Relaxed structures from a DFT study of the etch step (*Si)(*SiH)2Si(OH) + HF(g) → (*Si)(*SiH)SiF(OH) + *SiH2 (HF breaking the Si-Si chain bond) on Si(110), with one H on each top Si atom

They can include metastable forms, forms that only their symmetry keeps from distorting, and reference structures, such as a clean host or a free molecule. Many lattices were held, and may come from another functional. Learned potentials proposed many of the starting structures, and made any amorphous part.

A slab (1 F, 25 H, 1 O and 60 Si atoms), relaxed in r2SCAN+rVV10 with the first 24 atoms held:
87
Lattice="11.531 0 0 0 10.8715 0 0 0 25" pbc="T T F"
H 0 0.874 6
H 3.844 0.874 6
H 7.687 0.874 6
H 1.922 3.203 6
H 5.766 3.203 6
H 9.609 3.203 6
H 0 6.309 6
H 3.844 6.309 6
H 7.687 6.309 6
H 1.922 8.639 6
H 5.766 8.639 6
H 9.609 8.639 6
Si 0 0 7.214
Si 3.844 0 7.214
Si 7.687 0 7.214
Si 1.922 4.077 7.214
Si 5.766 4.077 7.214
Si 9.609 4.077 7.214
Si 0 5.436 7.214
Si 3.844 5.436 7.214
Si 7.687 5.436 7.214
Si 1.922 9.513 7.214
Si 5.766 9.513 7.214
Si 9.609 9.513 7.214
Si 0 1.36 9.127
Si 3.844 1.359 9.127
Si 7.688 1.359 9.128
Si 1.923 2.717 9.128
Si 5.766 2.716 9.124
Si 9.609 2.717 9.128
Si 0.001 6.795 9.127
Si 3.844 6.796 9.126
Si 7.687 6.797 9.124
Si 1.922 8.153 9.126
Si 5.765 8.154 9.127
Si 9.61 8.153 9.126
Si 0.001 -0.001 11.043
Si 3.842 0 11.045
Si 7.689 0.001 11.047
Si 1.923 4.076 11.046
Si 5.764 4.08 11.039
Si 9.61 4.076 11.046
Si 0.001 5.432 11.042
Si 3.843 5.437 11.043
Si 7.687 5.435 11.039
Si 1.922 9.511 11.044
Si 5.766 9.517 11.042
Si 9.611 9.513 11.042
Si 7.684 6.811 12.945
Si 0.001 1.356 12.963
Si 3.842 1.356 12.966
Si 7.686 1.357 12.969
Si 1.922 2.716 12.965
Si 5.763 2.715 12.952
Si 9.609 2.713 12.963
Si 0.003 6.789 12.96
Si 3.847 6.797 12.96
Si 1.922 8.151 12.961
Si 5.761 8.166 12.965
Si 9.617 8.152 12.958
Si 7.686 5.408 14.823
Si 1.927 4.084 14.874
Si 5.759 4.057 14.875
Si 9.619 4.081 14.873
Si 0.006 5.426 14.872
Si 3.849 5.428 14.867
Si 1.925 9.518 14.868
Si 5.766 9.532 14.878
Si 9.61 9.516 14.865
Si 0.001 10.856 14.868
Si 3.84 10.867 14.881
Si 7.694 10.863 14.88
H 7.699 6.304 16.046
H 3.819 0.863 16.093
H 7.72 0.851 16.099
H 11.528 0.856 16.082
H 1.925 3.216 16.089
H 9.606 3.221 16.094
H -0.001 6.299 16.085
H 3.841 6.3 16.082
H 1.919 8.646 16.081
H 5.766 8.648 16.085
H 9.614 8.639 16.076
O 5.783 3.008 16.158
H 5.994 3.416 17.009
H 7.059 5.547 17.383
F 6.679 4.984 18.03

A slab (1 F, 25 H, 1 O and 60 Si atoms), relaxed in r2SCAN+rVV10 with the first 24 atoms held:
87
Lattice="11.531 0 0 0 10.8715 0 0 0 25" pbc="T T F"
H 0 0.874 6
H 3.844 0.874 6
H 7.687 0.874 6
H 1.922 3.203 6
H 5.766 3.203 6
H 9.609 3.203 6
H 0 6.309 6
H 3.844 6.309 6
H 7.687 6.309 6
H 1.922 8.639 6
H 5.766 8.639 6
H 9.609 8.639 6
Si 0 0 7.214
Si 3.844 0 7.214
Si 7.687 0 7.214
Si 1.922 4.077 7.214
Si 5.766 4.077 7.214
Si 9.609 4.077 7.214
Si 0 5.436 7.214
Si 3.844 5.436 7.214
Si 7.687 5.436 7.214
Si 1.922 9.513 7.214
Si 5.766 9.513 7.214
Si 9.609 9.513 7.214
Si 3.843 1.359 9.126
Si 7.689 1.358 9.127
Si 11.529 1.358 9.127
Si 1.921 2.716 9.127
Si 5.766 2.715 9.123
Si 9.609 2.718 9.127
Si 0 6.795 9.126
Si 3.844 6.798 9.124
Si 7.688 6.796 9.127
Si 1.921 8.154 9.127
Si 5.767 8.154 9.127
Si 9.61 8.154 9.127
Si 7.69 0 11.047
Si 1.921 4.078 11.043
Si 5.765 4.086 11.031
Si 9.61 4.078 11.044
Si 0 5.438 11.045
Si 3.841 5.438 11.04
Si 7.689 5.437 11.045
Si 1.919 9.514 11.044
Si 5.77 9.511 11.046
Si 9.608 9.507 11.05
Si 3.845 10.866 11.04
Si 11.528 10.87 11.046
Si 3.845 1.366 12.949
Si 5.77 2.723 12.943
Si 7.692 1.363 12.963
Si 11.529 1.361 12.963
Si 1.92 2.72 12.961
Si 9.611 2.727 12.965
Si 0.001 6.791 12.968
Si 3.843 6.802 12.954
Si 7.683 6.775 12.978
Si 5.771 8.15 12.964
Si 9.606 8.143 12.97
Si 1.92 8.157 12.963
Si 3.851 10.857 14.848
Si 1.92 4.09 14.869
Si 5.754 4.087 14.856
Si 9.614 4.071 14.891
Si 3.838 5.438 14.862
Si 7.69 5.413 14.906
Si 11.526 5.425 14.879
Si 1.921 9.525 14.874
Si 5.777 9.521 14.871
Si 9.612 9.517 14.874
Si -0.001 10.866 14.873
Si 7.697 10.866 14.874
H 0.001 0.865 16.087
H 3.855 0.868 16.067
H 7.698 0.864 16.088
H 1.937 3.213 16.08
H 9.644 3.178 16.083
H 0.007 6.303 16.087
H 3.846 6.305 16.08
H 7.675 6.302 16.104
H 1.937 8.657 16.089
H 5.762 8.657 16.089
H 9.611 8.651 16.092
O 5.778 3.108 16.23
H 5.113 2.41 16.294
H 6.929 3.354 17.361
F 7.663 3.614 17.9

A slab (1 F, 25 H, 1 O and 60 Si atoms), relaxed in r2SCAN+rVV10 with the first 24 atoms held:
87
Lattice="11.531 0 0 0 10.8715 0 0 0 25" pbc="T T F"
H 0 0.874 6
H 3.844 0.874 6
H 7.687 0.874 6
H 1.922 3.203 6
H 5.766 3.203 6
H 9.609 3.203 6
H 0 6.309 6
H 3.844 6.309 6
H 7.687 6.309 6
H 1.922 8.639 6
H 5.766 8.639 6
H 9.609 8.639 6
Si 0 0 7.214
Si 3.844 0 7.214
Si 7.687 0 7.214
Si 1.922 4.077 7.214
Si 5.766 4.077 7.214
Si 9.609 4.077 7.214
Si 0 5.436 7.214
Si 3.844 5.436 7.214
Si 7.687 5.436 7.214
Si 1.922 9.513 7.214
Si 5.766 9.513 7.214
Si 9.609 9.513 7.214
Si 3.844 1.359 9.126
Si 7.689 1.358 9.128
Si 11.529 1.358 9.127
Si 1.921 2.716 9.127
Si 5.766 2.716 9.122
Si 9.609 2.718 9.126
Si 0 6.795 9.126
Si 3.844 6.798 9.124
Si 7.688 6.796 9.128
Si 1.921 8.154 9.127
Si 5.767 8.154 9.127
Si 9.61 8.154 9.128
Si 7.69 0 11.047
Si 1.92 4.078 11.042
Si 5.765 4.085 11.031
Si 9.61 4.077 11.043
Si 0 5.438 11.045
Si 3.841 5.438 11.039
Si 7.69 5.437 11.046
Si 1.919 9.514 11.043
Si 5.77 9.512 11.045
Si 9.607 9.506 11.05
Si 3.845 10.866 11.04
Si 11.527 10.869 11.046
Si 3.845 1.365 12.949
Si 5.77 2.719 12.941
Si 7.693 1.361 12.965
Si 11.529 1.359 12.962
Si 1.92 2.719 12.96
Si 9.612 2.725 12.963
Si -0.001 6.792 12.967
Si 3.843 6.804 12.951
Si 7.683 6.777 12.979
Si 9.604 8.145 12.97
Si 1.918 8.158 12.963
Si 5.771 8.152 12.964
Si 3.849 10.858 14.85
Si 1.92 4.09 14.866
Si 5.755 4.085 14.852
Si 9.617 4.067 14.889
Si 3.839 5.437 14.858
Si 7.693 5.407 14.903
Si 11.526 5.424 14.877
Si 1.918 9.526 14.873
Si 5.777 9.525 14.871
Si 9.611 9.519 14.874
Si 7.696 10.869 14.879
Si 11.528 10.866 14.873
H 3.85 0.871 16.067
H 7.7 0.865 16.094
H 11.528 0.865 16.087
H 1.94 3.216 16.079
H 9.649 3.176 16.082
H 0.004 6.298 16.088
H 3.853 6.301 16.077
H 7.674 6.293 16.103
H 1.935 8.657 16.088
H 5.758 8.658 16.087
H 9.614 8.651 16.09
O 5.775 3.113 16.231
H 5.112 2.414 16.296
H 6.966 3.295 17.344
F 7.718 3.529 17.869

A slab (1 F, 25 H, 1 O and 60 Si atoms), relaxed in r2SCAN+rVV10 with the first 24 atoms held:
87
Lattice="11.531 0 0 0 10.8715 0 0 0 25" pbc="T T F"
H 0 0.874 6
H 3.844 0.874 6
H 7.687 0.874 6
H 1.922 3.203 6
H 5.766 3.203 6
H 9.609 3.203 6
H 0 6.309 6
H 3.844 6.309 6
H 7.687 6.309 6
H 1.922 8.639 6
H 5.766 8.639 6
H 9.609 8.639 6
Si 0 0 7.214
Si 3.844 0 7.214
Si 7.687 0 7.214
Si 1.922 4.077 7.214
Si 5.766 4.077 7.214
Si 9.609 4.077 7.214
Si 0 5.436 7.214
Si 3.844 5.436 7.214
Si 7.687 5.436 7.214
Si 1.922 9.513 7.214
Si 5.766 9.513 7.214
Si 9.609 9.513 7.214
Si 0.001 1.36 9.126
Si 3.843 1.359 9.127
Si 7.687 1.359 9.127
Si 1.922 2.717 9.127
Si 5.765 2.717 9.126
Si 9.609 2.717 9.127
Si 0.001 6.795 9.127
Si 3.844 6.796 9.126
Si 7.688 6.797 9.124
Si 1.921 8.153 9.126
Si 5.765 8.154 9.127
Si 9.611 8.153 9.126
Si 0.002 0.002 11.043
Si 3.842 0.001 11.046
Si 7.688 0.001 11.047
Si 1.923 4.074 11.046
Si 5.763 4.079 11.042
Si 9.61 4.075 11.046
Si 0.001 5.432 11.043
Si 3.842 5.436 11.042
Si 7.687 5.433 11.037
Si 1.921 9.513 11.043
Si 5.765 9.517 11.043
Si 9.611 9.516 11.041
Si 7.685 6.813 12.94
Si 0.003 1.357 12.965
Si 3.842 1.354 12.969
Si 7.687 1.355 12.97
Si 1.924 2.718 12.967
Si 5.764 2.713 12.956
Si 9.609 2.713 12.963
Si 0.002 6.791 12.959
Si 3.845 6.797 12.957
Si 1.921 8.152 12.959
Si 5.761 8.163 12.962
Si 9.617 8.155 12.957
Si 7.683 5.409 14.817
Si 1.927 4.088 14.875
Si 5.755 4.058 14.876
Si 9.616 4.085 14.869
Si 0.004 5.428 14.871
Si 3.848 5.433 14.868
Si 1.923 9.514 14.869
Si 5.766 9.525 14.878
Si 9.609 9.516 14.866
Si 0.001 10.854 14.87
Si 3.84 10.86 14.882
Si 7.691 10.861 14.882
H 7.701 6.309 16.036
H 3.823 0.856 16.095
H 7.71 0.853 16.098
H 11.529 0.855 16.084
H 1.923 3.218 16.089
H 9.593 3.224 16.09
H 3.85 6.308 16.081
H 11.527 6.303 16.083
H 1.918 8.636 16.079
H 5.769 8.638 16.083
H 9.613 8.637 16.076
O 5.775 3.024 16.172
H 5.916 3.46 17.024
H 6.927 5.643 17.34
F 6.463 5.138 17.979

A slab (1 F, 25 H, 1 O and 60 Si atoms), relaxed in r2SCAN+rVV10 with the first 24 atoms held:
87
Lattice="11.531 0 0 0 10.8715 0 0 0 25" pbc="T T F"
H 0 0.874 6
H 3.844 0.874 6
H 7.687 0.874 6
H 1.922 3.203 6
H 5.766 3.203 6
H 9.609 3.203 6
H 0 6.309 6
H 3.844 6.309 6
H 7.687 6.309 6
H 1.922 8.639 6
H 5.766 8.639 6
H 9.609 8.639 6
Si 0 0 7.214
Si 3.844 0 7.214
Si 7.687 0 7.214
Si 1.922 4.077 7.214
Si 5.766 4.077 7.214
Si 9.609 4.077 7.214
Si 0 5.436 7.214
Si 3.844 5.436 7.214
Si 7.687 5.436 7.214
Si 1.922 9.513 7.214
Si 5.766 9.513 7.214
Si 9.609 9.513 7.214
Si 0.001 1.36 9.126
Si 3.843 1.359 9.127
Si 7.688 1.359 9.127
Si 1.922 2.718 9.127
Si 5.766 2.716 9.125
Si 9.609 2.717 9.127
Si 0 6.794 9.126
Si 3.843 6.796 9.125
Si 7.687 6.797 9.124
Si 1.921 8.153 9.126
Si 5.765 8.154 9.127
Si 9.61 8.153 9.126
Si 0.001 0.002 11.044
Si 3.842 0 11.045
Si 7.689 0.001 11.046
Si 1.923 4.075 11.046
Si 5.764 4.08 11.041
Si 9.61 4.076 11.045
Si 0.001 5.432 11.042
Si 3.843 5.436 11.042
Si 7.687 5.434 11.038
Si 1.921 9.512 11.043
Si 5.765 9.517 11.043
Si 9.611 9.515 11.041
Si 7.684 6.812 12.942
Si 0.003 1.358 12.964
Si 3.842 1.354 12.968
Si 7.687 1.356 12.968
Si 1.924 2.718 12.967
Si 5.763 2.712 12.952
Si 9.609 2.713 12.962
Si 0.001 6.791 12.959
Si 3.846 6.797 12.957
Si 1.921 8.151 12.959
Si 5.76 8.164 12.963
Si 9.616 8.154 12.957
Si 7.682 5.408 14.82
Si 1.927 4.089 14.875
Si 5.755 4.056 14.874
Si 9.616 4.084 14.869
Si 0.004 5.428 14.871
Si 3.849 5.432 14.867
Si 1.923 9.514 14.868
Si 5.766 9.527 14.877
Si 9.609 9.517 14.865
Si 0.002 10.855 14.869
Si 3.839 10.862 14.882
Si 7.692 10.862 14.88
H 7.698 6.303 16.043
H 0 0.855 16.084
H 3.821 0.857 16.095
H 7.712 0.854 16.095
H 1.924 3.219 16.09
H 9.596 3.224 16.09
H 3.85 6.307 16.079
H 11.526 6.301 16.083
H 1.916 8.638 16.079
H 5.769 8.642 16.083
H 9.614 8.639 16.076
O 5.773 3.016 16.164
H 5.895 3.451 17.02
H 6.875 5.647 17.34
F 6.392 5.15 17.971

A slab (1 F, 25 H, 1 O and 60 Si atoms), relaxed in r2SCAN+rVV10 with the first 24 atoms held:
87
Lattice="11.531 0 0 0 10.8715 0 0 0 25" pbc="T T F"
H 0 0.874 6
H 3.844 0.874 6
H 7.687 0.874 6
H 1.922 3.203 6
H 5.766 3.203 6
H 9.609 3.203 6
H 0 6.309 6
H 3.844 6.309 6
H 7.687 6.309 6
H 1.922 8.639 6
H 5.766 8.639 6
H 9.609 8.639 6
Si 0 0 7.214
Si 3.844 0 7.214
Si 7.687 0 7.214
Si 1.922 4.077 7.214
Si 5.766 4.077 7.214
Si 9.609 4.077 7.214
Si 0 5.436 7.214
Si 3.844 5.436 7.214
Si 7.687 5.436 7.214
Si 1.922 9.513 7.214
Si 5.766 9.513 7.214
Si 9.609 9.513 7.214
Si 0.017 1.377 9.111
Si 3.85 1.364 9.131
Si 7.678 1.365 9.124
Si 1.934 2.725 9.12
Si 9.608 2.707 9.118
Si 3.847 6.784 9.137
Si 7.677 6.789 9.121
Si 11.526 6.791 9.12
Si 1.921 8.141 9.117
Si 5.76 8.154 9.125
Si 9.604 8.152 9.122
Si 5.768 2.735 9.165
Si 0.026 0.029 11.023
Si 7.673 0.019 11.046
Si 1.926 4.064 11.049
Si 9.598 4.06 11.033
Si 7.689 5.431 11.038
Si 11.521 5.407 11.019
Si 1.921 9.496 11.029
Si 5.752 9.527 11.032
Si 9.63 9.584 10.984
Si 3.824 10.867 11.044
Si 5.762 4.054 11.146
Si 3.852 5.415 11.06
Si 7.791 6.945 12.824
Si 11.523 6.794 12.9
Si 1.937 8.087 12.912
Si 5.789 8.159 12.931
Si 9.69 8.26 12.883
Si 3.799 1.289 13.009
Si 7.659 1.344 12.995
Si 11.512 1.36 12.965
Si 1.907 2.709 12.974
Si 9.579 2.712 12.962
Si 3.891 6.76 12.979
Si 5.707 2.66 13.095
H 6.523 4.969 14.278
Si 7.797 5.628 14.701
Si 9.569 4.122 14.837
Si 1.853 4.151 14.834
Si 11.47 5.473 14.828
Si 1.864 9.401 14.822
Si 3.817 5.442 14.937
Si 5.77 9.47 14.868
Si 9.615 9.524 14.857
Si 3.783 10.704 14.877
Si 0.013 10.841 14.858
Si 7.676 10.836 14.892
Si 5.326 3.647 15.25
H 11.484 6.347 16.039
H 7.542 6.363 15.967
H 1.815 8.529 16.034
H 9.635 8.584 16.019
H 0.079 0.828 16.08
H 7.673 0.836 16.104
H 1.79 3.283 16.06
H 9.515 3.32 16.092
H 3.736 6.336 16.132
H 5.79 8.566 16.058
H 3.675 0.518 16.186
H 3.535 2.627 16.196
F 6.646 3.7 16.185
O 4.495 2.649 16.261

A slab (1 F, 25 H, 1 O and 60 Si atoms), relaxed in r2SCAN+rVV10 with the first 24 atoms held:
87
Lattice="11.531 0 0 0 10.8715 0 0 0 25" pbc="T T F"
H 0 0.874 6
H 3.844 0.874 6
H 7.687 0.874 6
H 1.922 3.203 6
H 5.766 3.203 6
H 9.609 3.203 6
H 0 6.309 6
H 3.844 6.309 6
H 7.687 6.309 6
H 1.922 8.639 6
H 5.766 8.639 6
H 9.609 8.639 6
Si 0 0 7.214
Si 3.844 0 7.214
Si 7.687 0 7.214
Si 1.922 4.077 7.214
Si 5.766 4.077 7.214
Si 9.609 4.077 7.214
Si 0 5.436 7.214
Si 3.844 5.436 7.214
Si 7.687 5.436 7.214
Si 1.922 9.513 7.214
Si 5.766 9.513 7.214
Si 9.609 9.513 7.214
Si 0.018 1.376 9.112
Si 3.848 1.363 9.134
Si 7.677 1.366 9.123
Si 1.934 2.726 9.126
Si 9.608 2.707 9.118
Si 3.846 6.783 9.137
Si 7.679 6.791 9.121
Si 11.528 6.791 9.12
Si 1.922 8.143 9.119
Si 5.759 8.153 9.125
Si 9.606 8.152 9.122
Si 5.766 2.733 9.159
Si 0.026 0.03 11.026
Si 7.673 0.016 11.041
Si 9.603 4.058 11.033
Si 7.693 5.427 11.034
Si 11.524 5.409 11.019
Si 1.923 9.5 11.03
Si 5.75 9.526 11.031
Si 9.63 9.584 10.985
Si 3.825 0.002 11.053
Si 1.924 4.059 11.061
Si 5.763 4.057 11.132
Si 3.848 5.413 11.058
Si 7.787 6.934 12.824
Si 11.519 6.796 12.898
Si 1.933 8.091 12.91
Si 5.785 8.146 12.922
Si 9.683 8.257 12.882
Si 3.802 1.301 13.019
Si 7.665 1.346 12.986
Si 11.521 1.361 12.968
Si 1.909 2.719 13.002
Si 9.586 2.71 12.962
Si 3.88 6.755 12.979
Si 5.718 2.665 13.076
H 6.519 4.98 14.327
Si 7.813 5.63 14.714
Si 9.58 4.121 14.836
Si 11.479 5.477 14.821
Si 1.866 9.402 14.824
Si 1.844 4.13 14.89
Si 3.792 5.445 14.94
Si 5.772 9.454 14.855
Si 9.617 9.521 14.856
Si 3.792 10.698 14.872
Si 0.014 10.841 14.862
Si 7.674 10.828 14.877
Si 5.334 3.685 15.206
H 7.577 6.375 15.978
H 11.461 6.36 16.027
H 1.824 8.528 16.036
H 9.626 8.585 16.021
H 0.072 0.824 16.086
H 7.656 0.827 16.094
O 4.344 2.715 16.108
H 1.732 3.295 16.116
H 9.522 3.319 16.092
H 3.765 6.349 16.129
H 5.8 8.56 16.051
H 3.694 0.475 16.204
F 6.61 3.69 16.22
H 4.778 2.066 16.67

A slab (1 F, 25 H, 1 O and 60 Si atoms), relaxed in r2SCAN+rVV10 with the first 24 atoms held:
87
Lattice="11.531 0 0 0 10.8715 0 0 0 25" pbc="T T F"
H 0 0.874 6
H 3.844 0.874 6
H 7.687 0.874 6
H 1.922 3.203 6
H 5.766 3.203 6
H 9.609 3.203 6
H 0 6.31 6
H 3.844 6.31 6
H 7.687 6.31 6
H 1.922 8.639 6
H 5.766 8.639 6
H 9.609 8.639 6
Si 0 0 7.214
Si 3.844 0 7.214
Si 7.687 0 7.214
Si 1.922 4.077 7.214
Si 5.766 4.077 7.214
Si 9.609 4.077 7.214
Si 0 5.436 7.214
Si 3.844 5.436 7.214
Si 7.687 5.436 7.214
Si 1.922 9.513 7.214
Si 5.766 9.513 7.214
Si 9.609 9.513 7.214
Si 0.007 1.371 9.117
Si 3.847 1.36 9.127
Si 7.687 1.362 9.124
Si 1.929 2.723 9.12
Si 5.769 2.722 9.138
Si 9.608 2.715 9.128
Si 3.845 6.797 9.127
Si 7.681 6.786 9.141
Si 11.523 6.788 9.122
Si 1.912 8.142 9.115
Si 5.77 8.153 9.124
Si 9.606 8.153 9.127
Si 0.012 0.03 11.039
Si 7.694 0.013 11.044
Si 1.929 4.084 11.034
Si 9.598 4.069 11.049
Si 3.851 5.434 11.043
Si 11.518 5.419 11.031
Si 1.91 9.496 11.026
Si 5.774 9.52 11.034
Si 9.629 9.547 11.019
Si 3.828 10.839 11.022
Si 5.754 4.065 11.081
Si 7.684 5.427 11.073
Si 1.934 2.721 12.944
Si 7.728 6.85 12.947
Si 11.52 6.79 12.93
Si 1.924 8.097 12.915
Si 5.792 8.168 12.948
Si 9.641 8.214 12.936
Si 3.793 1.273 12.963
Si 7.67 1.354 12.976
Si 11.515 1.413 12.952
Si 5.702 2.633 12.961
Si 9.568 2.756 12.999
Si 3.891 6.788 12.96
Si 0.035 0.028 14.827
Si 1.965 4.139 14.811
Si 0.037 5.439 14.841
Si 1.865 9.433 14.81
Si 7.676 -0.001 14.889
Si 9.624 4.142 14.911
Si 3.928 5.448 14.894
Si 5.776 9.496 14.877
Si 9.638 9.595 14.853
Si 3.788 10.731 14.862
Si 5.38 3.598 15.08
Si 8.13 5.945 15.069
F 6.851 3.572 15.734
H 8.955 6.986 15.732
H 6.896 5.892 15.889
H 1.925 3.27 16.039
H 0.075 6.316 16.05
H 1.809 8.576 16.034
H 0.1 0.866 16.064
H 7.665 0.872 16.098
H 9.638 3.29 16.134
H 3.87 6.292 16.124
H 5.797 8.596 16.07
H 9.729 8.802 16.11
H 3.652 0.577 16.153
O 4.658 2.662 16.215
H 3.697 2.687 16.287
